Relaxed structures from a DFT study of Pt on Si's site at the Frank partial of interstitial type in Si (Fd-3m)

They can include metastable forms and reference structures, such as a clean host or a free molecule. Learned potentials proposed many of the starting structures, and made any amorphous part.

The defect in the dipole's cell (PtSi623, charge -2), relaxed in r2SCAN:
624
Lattice="20.0514 -20.3168 -0.0005 20.2121 20.3168 -0.0013 0 0 15.3992" pbc="T T T"
Si 25.354 -12.392 0.017
Si 18.649 -9.763 0.019
Si 14.115 -9.169 0.008
Si 20.897 -9.011 0.036
Si 14.139 -6.776 0.044
Si 25.565 6.792 0.039
Si 18.798 9.02 0.035
Si 25.579 9.183 0.002
Si 21.047 9.772 0.015
Si 14.333 12.398 0.019
Si 25.373 -10.05 0.051
Si 27.657 -9.519 0.091
Si 27.662 -7.141 0.104
Si 20.93 -6.659 0.071
Si 29.932 -6.585 0.092
Si 23.208 -5.967 0.089
Si 16.374 -5.9 0.065
Si 23.266 -3.591 0.121
Si 16.392 -3.519 0.113
Si 25.547 -2.874 0.15
Si 11.804 -2.814 0.119
Si 18.672 -2.738 0.119
Si 21.046 2.75 0.117
Si 27.858 2.789 0.075
Si 23.325 3.53 0.108
Si 16.455 3.602 0.132
Si 23.332 5.912 0.059
Si 16.496 5.978 0.093
Si 9.777 6.562 0.125
Si 18.776 6.668 0.072
Si 12.042 7.141 0.11
Si 12.038 9.521 0.091
Si 14.322 10.055 0.053
Si 29.921 -4.211 0.168
Si 18.724 -0.365 0.182
Si 25.475 -0.449 0.187
Si 21.002 0.376 0.177
Si 14.168 2.892 0.161
Si 9.757 4.165 0.173
Si 14.179 0.471 0.274
Si 11.918 -0.296 0.425
Si 27.691 0.279 0.432
Si 8.298 -1.338 1.476
Si 6.01 -1.135 1.604
Si 31.202 1.237 1.603
Si 33.663 -1.129 1.73
Si 5.949 1.127 1.66
Si 33.533 1.129 1.668
Si 3.839 1.956 1.747
Si 22.08 18.351 1.741
Si 19.732 -19.147 1.763
Si 17.55 -16.001 1.85
Si 6.386 -4.766 1.844
Si 8.505 -3.634 1.842
Si 35.79 -1.94 1.77
Si 37.793 1.973 1.75
Si 22.127 16.01 1.84
Si 19.933 19.158 1.764
Si 24.114 -16.061 1.873
Si 19.745 -15.205 1.863
Si 26.441 -13.251 1.941
Si 13.063 -13.234 1.878
Si 19.751 -12.873 1.902
Si 15.248 -12.245 1.896
Si 21.986 -12.142 1.92
Si 15.271 -9.884 1.929
Si 10.809 -9.577 1.896
Si 17.5 -9.022 1.947
Si 10.858 -7.198 1.891
Si 33.32 -4.735 1.901
Si 35.612 -4.246 1.875
Si 31.138 3.579 1.861
Si 6.359 4.741 1.898
Si 33.262 4.749 1.856
Si 28.841 7.208 1.892
Si 22.195 9.032 1.943
Si 28.887 9.586 1.893
Si 24.423 9.894 1.924
Si 17.703 12.155 1.919
Si 24.43 12.25 1.888
Si 19.937 12.885 1.898
Si 26.615 13.225 1.868
Si 13.247 13.256 1.942
Si 19.932 15.217 1.859
Si 28.741 -10.439 2.02
Si 22.017 -9.806 1.957
Si 24.292 -9.172 1.977
Si 30.997 -7.499 2.023
Si 24.333 -6.807 2.005
Si 17.527 -6.658 1.985
Si 26.612 -6.168 2.024
Si 12.981 -6.034 1.972
Si 19.79 -5.879 2
Si 26.729 -3.756 2.036
Si 12.973 -3.596 2.034
Si 19.832 -3.514 2.038
Si 29.002 -3.029 2.042
Si 22.124 -2.782 2.05
Si 15.235 -2.738 2.045
Si 24.493 2.746 2.035
Si 19.891 3.528 2.038
Si 26.755 3.607 2.022
Si 19.919 5.892 1.999
Si 26.721 6.04 1.966
Si 13.108 6.205 2.039
Si 22.182 6.67 1.98
Si 15.389 6.825 2.014
Si 8.693 7.499 2.035
Si 15.409 9.189 1.98
Si 17.684 9.819 1.957
Si 10.957 10.443 2.02
Si 22.16 -0.404 2.11
Si 24.437 0.345 2.141
Si 17.58 0.42 2.114
Si 17.602 2.797 2.059
Si 10.792 3.156 2.133
Si 13.072 3.798 2.076
Si 15.312 -0.342 2.171
Pt 28.9 -0.653 2.265
Si 10.877 0.718 2.425
Si 8.825 -0.067 3.338
Si 30.761 -0.032 3.534
Si 5.03 -1.925 3.55
Si 7.15 1.597 3.58
Si 34.615 1.922 3.568
Si 20.748 -18.344 3.691
Si 32.522 -1.604 3.692
Si 2.875 -1.157 3.655
Si 36.826 -1.147 3.68
Si 2.836 1.156 3.671
Si 36.778 1.167 3.66
Si 18.915 18.356 3.69
Si 20.825 -16.001 3.783
Si 23.042 -15.262 3.801
Si 16.448 -15.236 3.777
Si 16.425 -12.912 3.815
Si 23.077 -12.948 3.841
Si 18.639 -12.099 3.83
Si 11.959 -10.232 3.823
Si 9.71 -6.541 3.805
Si 5.181 -4.214 3.759
Si 9.73 -4.15 3.79
Si 32.24 -3.897 3.835
Si 7.442 3.882 3.82
Si 29.971 4.189 3.813
Si 34.491 4.217 3.766
Si 29.992 6.569 3.814
Si 32.122 7.722 3.807
Si 27.742 10.25 3.819
Si 21.049 12.113 3.826
Si 27.786 12.614 3.798
Si 23.262 12.924 3.809
Si 16.612 12.959 3.841
Si 23.224 15.245 3.77
Si 16.638 15.273 3.8
Si 18.854 16.013 3.779
Si 25.357 -12.388 3.866
Si 25.378 -10.044 3.899
Si 18.654 -9.757 3.868
Si 27.662 -9.51 3.94
Si 14.118 -9.165 3.857
Si 20.904 -9.002 3.884
Si 27.668 -7.127 3.944
Si 14.14 -6.773 3.893
Si 20.944 -6.649 3.918
Si 23.226 -5.953 3.93
Si 16.376 -5.899 3.914
Si 29.919 -4.155 3.937
Si 23.33 3.53 3.949
Si 23.333 5.911 3.908
Si 16.497 5.978 3.942
Si 18.776 6.669 3.921
Si 25.566 6.792 3.886
Si 18.798 9.02 3.885
Si 25.58 9.184 3.851
Si 12.037 9.523 3.943
Si 21.047 9.772 3.865
Si 14.322 10.056 3.903
Si 14.333 12.399 3.868
Si 29.932 -6.543 3.964
Si 23.301 -3.572 3.96
Si 16.394 -3.518 3.961
Si 25.603 -2.863 3.957
Si 11.803 -2.814 3.969
Si 18.675 -2.737 3.966
Si 18.728 -0.365 4.03
Si 25.706 -0.44 4.037
Si 21.008 0.376 4.021
Si 21.05 2.75 3.964
Si 14.168 2.893 4.01
Si 27.92 2.879 3.993
Si 16.455 3.602 3.98
Si 9.756 4.165 4.023
Si 9.776 6.562 3.975
Si 12.041 7.142 3.961
Si 28.027 0.401 4.142
Si 14.179 0.471 4.123
Si 11.916 -0.296 4.274
Si 8.296 -1.338 5.326
Si 31.42 1.352 5.377
Si 6.008 -1.135 5.453
Si 5.947 1.127 5.51
Si 33.696 1.144 5.504
Si 19.731 -19.146 5.611
Si 35.864 -1.951 5.623
Si 33.763 -1.118 5.572
Si 3.836 1.957 5.597
Si 37.792 1.976 5.595
Si 22.079 18.353 5.59
Si 19.93 19.159 5.612
Si 24.113 -16.06 5.723
Si 17.55 -15.998 5.696
Si 19.746 -15.204 5.711
Si 13.082 -13.21 5.728
Si 15.263 -12.231 5.745
Si 10.81 -9.575 5.747
Si 10.858 -7.196 5.741
Si 6.385 -4.765 5.693
Si 35.624 -4.251 5.728
Si 8.505 -3.634 5.691
Si 31.194 3.65 5.711
Si 6.358 4.742 5.748
Si 33.306 4.782 5.708
Si 28.838 7.219 5.746
Si 28.886 9.595 5.747
Si 24.43 12.251 5.738
Si 19.937 12.886 5.748
Si 26.614 13.226 5.718
Si 19.932 15.218 5.708
Si 22.126 16.012 5.689
Si 26.441 -13.249 5.79
Si 19.752 -12.872 5.751
Si 21.987 -12.141 5.769
Si 15.278 -9.874 5.779
Si 22.017 -9.804 5.806
Si 24.293 -9.172 5.825
Si 17.507 -9.015 5.796
Si 17.532 -6.652 5.833
Si 12.981 -6.034 5.821
Si 19.797 -5.875 5.846
Si 33.331 -4.741 5.753
Si 19.919 5.892 5.848
Si 26.71 6.069 5.828
Si 22.182 6.67 5.828
Si 22.196 9.033 5.792
Si 15.409 9.189 5.83
Si 17.684 9.819 5.806
Si 24.423 9.894 5.773
Si 17.703 12.155 5.768
Si 13.254 13.253 5.798
Si 28.742 -10.436 5.869
Si 31 -7.495 5.871
Si 24.326 -6.806 5.854
Si 26.607 -6.182 5.872
Si 26.659 -3.769 5.895
Si 12.973 -3.596 5.883
Si 19.841 -3.509 5.882
Si 28.934 -3.109 5.924
Si 22.137 -2.779 5.886
Si 15.235 -2.738 5.893
Si 22.195 -0.401 5.929
Si 24.492 0.351 5.941
Si 17.602 2.797 5.906
Si 24.489 2.754 5.881
Si 19.892 3.528 5.884
Si 26.73 3.647 5.886
Si 13.07 3.798 5.925
Si 13.108 6.206 5.889
Si 15.388 6.826 5.864
Si 8.694 7.501 5.885
Si 10.959 10.444 5.873
Si 15.312 -0.342 6.019
Si 17.58 0.419 5.96
Si 10.79 3.156 5.982
Si 28.825 -0.643 6.244
Si 10.874 0.718 6.274
Si 8.821 -0.067 7.188
Si 30.868 0.085 7.237
Si 5.029 -1.924 7.401
Si 7.145 1.597 7.431
Si 34.662 1.94 7.443
Si 20.745 -18.343 7.542
Si 32.543 -1.58 7.478
Si 2.873 -1.157 7.506
Si 36.852 -1.144 7.545
Si 2.834 1.156 7.522
Si 36.812 1.17 7.526
Si 20.824 -16 7.632
Si 16.463 -15.229 7.632
Si 5.181 -4.213 7.609
Si 9.729 -4.149 7.64
Si 34.509 4.231 7.625
Si 27.785 12.618 7.649
Si 23.223 15.247 7.619
Si 18.859 16.012 7.632
Si 18.935 18.355 7.552
Si 23.042 -15.261 7.65
Si 16.431 -12.907 7.667
Si 23.077 -12.947 7.691
Si 25.357 -12.387 7.716
Si 18.643 -12.098 7.681
Si 11.957 -10.235 7.673
Si 25.377 -10.043 7.749
Si 18.654 -9.756 7.718
Si 14.118 -9.167 7.706
Si 20.903 -9.005 7.734
Si 14.14 -6.774 7.742
Si 9.71 -6.54 7.656
Si 32.251 -3.871 7.671
Si 7.441 3.882 7.67
Si 29.968 4.167 7.652
Si 29.986 6.557 7.662
Si 25.558 6.807 7.745
Si 32.122 7.717 7.655
Si 18.798 9.02 7.733
Si 25.576 9.195 7.707
Si 21.046 9.774 7.713
Si 27.741 10.255 7.672
Si 21.049 12.114 7.675
Si 14.337 12.395 7.721
Si 23.261 12.927 7.658
Si 16.615 12.957 7.694
Si 16.643 15.271 7.654
Si 27.662 -9.511 7.789
Si 27.661 -7.127 7.798
Si 20.935 -6.653 7.769
Si 29.924 -6.54 7.806
Si 23.215 -5.962 7.783
Si 16.376 -5.899 7.762
Si 29.933 -4.136 7.833
Si 23.266 -3.584 7.817
Si 16.395 -3.518 7.808
Si 25.554 -2.874 7.833
Si 11.803 -2.814 7.818
Si 18.677 -2.738 7.81
Si 21.022 0.376 7.85
Si 21.046 2.75 7.811
Si 27.892 2.838 7.816
Si 23.324 3.53 7.797
Si 16.454 3.601 7.827
Si 23.331 5.913 7.757
Si 16.496 5.978 7.79
Si 9.776 6.562 7.824
Si 18.775 6.669 7.769
Si 12.042 7.14 7.812
Si 12.038 9.522 7.793
Si 14.323 10.053 7.755
Si 18.736 -0.365 7.867
Si 25.544 -0.449 7.943
Si 14.167 2.89 7.858
Si 9.755 4.164 7.873
Si 14.176 0.469 7.969
Si 11.914 -0.297 8.122
Si 27.8 0.317 8.116
Si 8.294 -1.337 9.176
Si 31.389 1.346 9.219
Si 6.006 -1.135 9.305
Si 33.675 1.149 9.343
Si 33.732 -1.113 9.41
Si 5.943 1.127 9.362
Si 3.831 1.956 9.45
Si 22.086 18.352 9.446
Si 19.742 -19.146 9.471
Si 6.385 -4.763 9.544
Si 8.505 -3.633 9.542
Si 35.842 -1.945 9.465
Si 37.807 1.978 9.463
Si 22.129 16.01 9.541
Si 19.94 19.16 9.473
Si 24.112 -16.061 9.573
Si 17.556 -15.996 9.552
Si 19.75 -15.204 9.564
Si 13.078 -13.212 9.579
Si 26.441 -13.25 9.64
Si 19.753 -12.872 9.602
Si 15.261 -12.234 9.596
Si 21.987 -12.142 9.62
Si 15.275 -9.877 9.629
Si 10.811 -9.576 9.597
Si 17.503 -9.019 9.646
Si 10.859 -7.197 9.59
Si 33.326 -4.731 9.601
Si 35.622 -4.247 9.575
Si 31.183 3.646 9.558
Si 6.357 4.741 9.598
Si 33.302 4.778 9.558
Si 28.839 7.213 9.595
Si 22.193 9.035 9.641
Si 28.888 9.592 9.595
Si 24.417 9.904 9.624
Si 17.706 12.153 9.62
Si 24.427 12.258 9.589
Si 19.939 12.885 9.599
Si 26.613 13.228 9.57
Si 13.251 13.259 9.643
Si 19.936 15.216 9.56
Si 28.741 -10.437 9.719
Si 22.014 -9.806 9.657
Si 24.289 -9.177 9.677
Si 30.997 -7.484 9.722
Si 24.316 -6.813 9.707
Si 17.526 -6.656 9.684
Si 26.596 -6.193 9.728
Si 12.982 -6.034 9.67
Si 19.788 -5.88 9.698
Si 12.973 -3.597 9.732
Si 19.824 -3.516 9.735
Si 22.113 -2.785 9.745
Si 15.236 -2.739 9.741
Si 24.47 2.752 9.734
Si 19.885 3.528 9.731
Si 26.728 3.618 9.729
Si 19.916 5.893 9.696
Si 26.714 6.055 9.668
Si 13.109 6.2 9.737
Si 22.176 6.672 9.676
Si 15.39 6.822 9.714
Si 8.694 7.5 9.734
Si 15.411 9.186 9.68
Si 17.686 9.817 9.657
Si 10.956 10.449 9.717
Si 26.632 -3.783 9.758
Si 28.912 -3.142 9.811
Si 22.132 -0.407 9.798
Si 17.578 0.419 9.798
Si 24.396 0.353 9.837
Si 17.598 2.796 9.753
Si 10.792 3.155 9.831
Si 13.072 3.794 9.774
Si 15.31 -0.343 9.862
Si 28.812 -0.701 10.113
Si 10.877 0.716 10.124
Si 8.825 -0.067 11.037
Si 30.847 0.078 11.082
Si 5.03 -1.924 11.255
Si 32.526 -1.585 11.325
Si 7.149 1.597 11.278
Si 34.631 1.931 11.299
Si 20.743 -18.344 11.405
Si 2.875 -1.157 11.363
Si 36.831 -1.145 11.393
Si 2.832 1.156 11.379
Si 36.789 1.169 11.375
Si 18.919 18.356 11.399
Si 20.824 -16.001 11.486
Si 23.042 -15.263 11.502
Si 16.456 -15.233 11.482
Si 16.426 -12.911 11.518
Si 23.076 -12.949 11.542
Si 18.639 -12.101 11.531
Si 11.955 -10.238 11.523
Si 9.71 -6.541 11.505
Si 5.181 -4.213 11.461
Si 9.73 -4.15 11.489
Si 32.243 -3.876 11.524
Si 7.442 3.882 11.519
Si 29.959 4.158 11.503
Si 34.499 4.225 11.478
Si 29.984 6.55 11.512
Si 32.119 7.714 11.507
Si 25.575 9.192 11.547
Si 27.742 10.251 11.521
Si 21.05 12.113 11.528
Si 27.786 12.615 11.498
Si 23.261 12.927 11.512
Si 16.614 12.958 11.541
Si 23.224 15.247 11.472
Si 16.641 15.272 11.503
Si 18.857 16.013 11.48
Si 25.356 -12.39 11.567
Si 25.374 -10.047 11.6
Si 18.65 -9.76 11.568
Si 27.659 -9.516 11.641
Si 14.116 -9.169 11.557
Si 20.898 -9.009 11.585
Si 14.138 -6.776 11.593
Si 20.928 -6.658 11.62
Si 23.207 -5.968 11.637
Si 16.373 -5.901 11.613
Si 23.309 3.537 11.648
Si 23.325 5.917 11.604
Si 16.497 5.976 11.642
Si 18.776 6.667 11.621
Si 25.556 6.804 11.583
Si 18.798 9.019 11.585
Si 12.04 9.516 11.634
Si 21.046 9.772 11.565
Si 14.323 10.053 11.601
Si 14.336 12.396 11.567
Si 27.656 -7.134 11.653
Si 29.921 -6.552 11.664
Si 29.928 -4.152 11.715
Si 23.252 -3.591 11.67
Si 16.389 -3.521 11.66
Si 25.537 -2.881 11.694
Si 11.805 -2.814 11.668
Si 18.667 -2.74 11.665
Si 18.703 -0.367 11.719
Si 20.97 0.377 11.707
Si 21.033 2.751 11.66
Si 27.88 2.827 11.665
Si 14.168 2.891 11.709
Si 16.456 3.6 11.679
Si 9.756 4.164 11.722
Si 9.776 6.561 11.674
Si 12.043 7.136 11.656
Si 25.513 -0.455 11.791
Si 14.183 0.469 11.82
Si 11.92 -0.297 11.972
Si 27.774 0.302 11.959
Si 8.3 -1.338 13.026
Si 31.344 1.325 13.097
Si 6.012 -1.135 13.154
Si 5.951 1.126 13.211
Si 33.636 1.14 13.199
Si 19.717 -19.146 13.326
Si 35.821 -1.944 13.315
Si 33.705 -1.121 13.271
Si 3.841 1.956 13.299
Si 37.774 1.972 13.322
Si 22.074 18.354 13.297
Si 19.924 19.159 13.323
Si 24.114 -16.061 13.424
Si 17.546 -16.001 13.404
Si 19.743 -15.208 13.415
Si 13.074 -13.218 13.43
Si 15.256 -12.238 13.446
Si 10.809 -9.579 13.447
Si 10.858 -7.199 13.441
Si 6.387 -4.765 13.394
Si 35.619 -4.249 13.423
Si 8.506 -3.634 13.391
Si 31.172 3.632 13.411
Si 6.359 4.74 13.448
Si 33.29 4.771 13.41
Si 28.838 7.206 13.446
Si 28.887 9.585 13.445
Si 24.43 12.25 13.439
Si 19.937 12.886 13.449
Si 26.615 13.226 13.419
Si 19.932 15.218 13.41
Si 22.126 16.012 13.391
Si 26.44 -13.251 13.491
Si 19.748 -12.876 13.453
Si 21.983 -12.146 13.47
Si 15.273 -9.88 13.48
Si 22.01 -9.811 13.507
Si 24.285 -9.182 13.528
Si 17.501 -9.021 13.497
Si 17.523 -6.659 13.535
Si 12.981 -6.035 13.521
Si 19.786 -5.883 13.55
Si 33.327 -4.737 13.451
Si 19.918 5.892 13.549
Si 26.706 6.057 13.505
Si 22.18 6.67 13.531
Si 22.195 9.032 13.493
Si 15.409 9.188 13.529
Si 17.684 9.818 13.507
Si 24.422 9.894 13.474
Si 17.703 12.155 13.47
Si 13.252 13.253 13.489
Si 28.741 -10.441 13.569
Si 31.004 -7.516 13.564
Si 24.312 -6.819 13.559
Si 26.591 -6.2 13.583
Si 26.626 -3.792 13.612
Si 12.973 -3.597 13.584
Si 19.822 -3.519 13.586
Si 22.108 -2.787 13.6
Si 15.235 -2.739 13.594
Si 22.101 -0.408 13.632
Si 17.6 2.796 13.608
Si 24.459 2.755 13.574
Si 19.888 3.527 13.588
Si 26.714 3.632 13.572
Si 13.072 3.797 13.625
Si 13.108 6.205 13.588
Si 15.389 6.824 13.563
Si 8.693 7.497 13.583
Si 10.96 10.43 13.559
Si 28.902 -3.15 13.682
Si 15.311 -0.343 13.72
Si 17.578 0.419 13.663
Si 24.347 0.357 13.667
Si 10.792 3.156 13.681
Si 28.734 -0.708 13.977
Si 10.88 0.717 13.974
Si 8.827 -0.068 14.888
Si 30.773 0.029 14.952
Si 5.032 -1.925 15.101
Si 7.152 1.597 15.13
Si 20.749 -18.344 15.244
Si 32.483 -1.601 15.179
Si 2.877 -1.157 15.207
Si 36.81 -1.147 15.247
Si 2.837 1.156 15.222
Si 36.746 1.166 15.236
Si 34.571 1.913 15.174
Si 20.824 -16.002 15.334
Si 16.444 -15.24 15.333
Si 5.181 -4.214 15.309
Si 9.73 -4.15 15.339
Si 34.485 4.213 15.331
Si 27.786 12.614 15.348
Si 23.224 15.245 15.32
Si 18.852 16.013 15.331
Si 18.903 18.357 15.252
Si 23.041 -15.263 15.351
Si 23.075 -12.95 15.392
Si 16.42 -12.917 15.368
Si 18.634 -12.105 15.382
Si 11.956 -10.24 15.373
Si 9.71 -6.541 15.355
Si 32.227 -3.899 15.365
Si 7.443 3.882 15.369
Si 29.934 4.136 15.351
Si 29.987 6.533 15.36
Si 32.113 7.711 15.355
Si 27.742 10.25 15.369
Si 21.049 12.113 15.377
Si 23.262 12.924 15.359
Si 16.611 12.96 15.392
Si 16.637 15.275 15.354
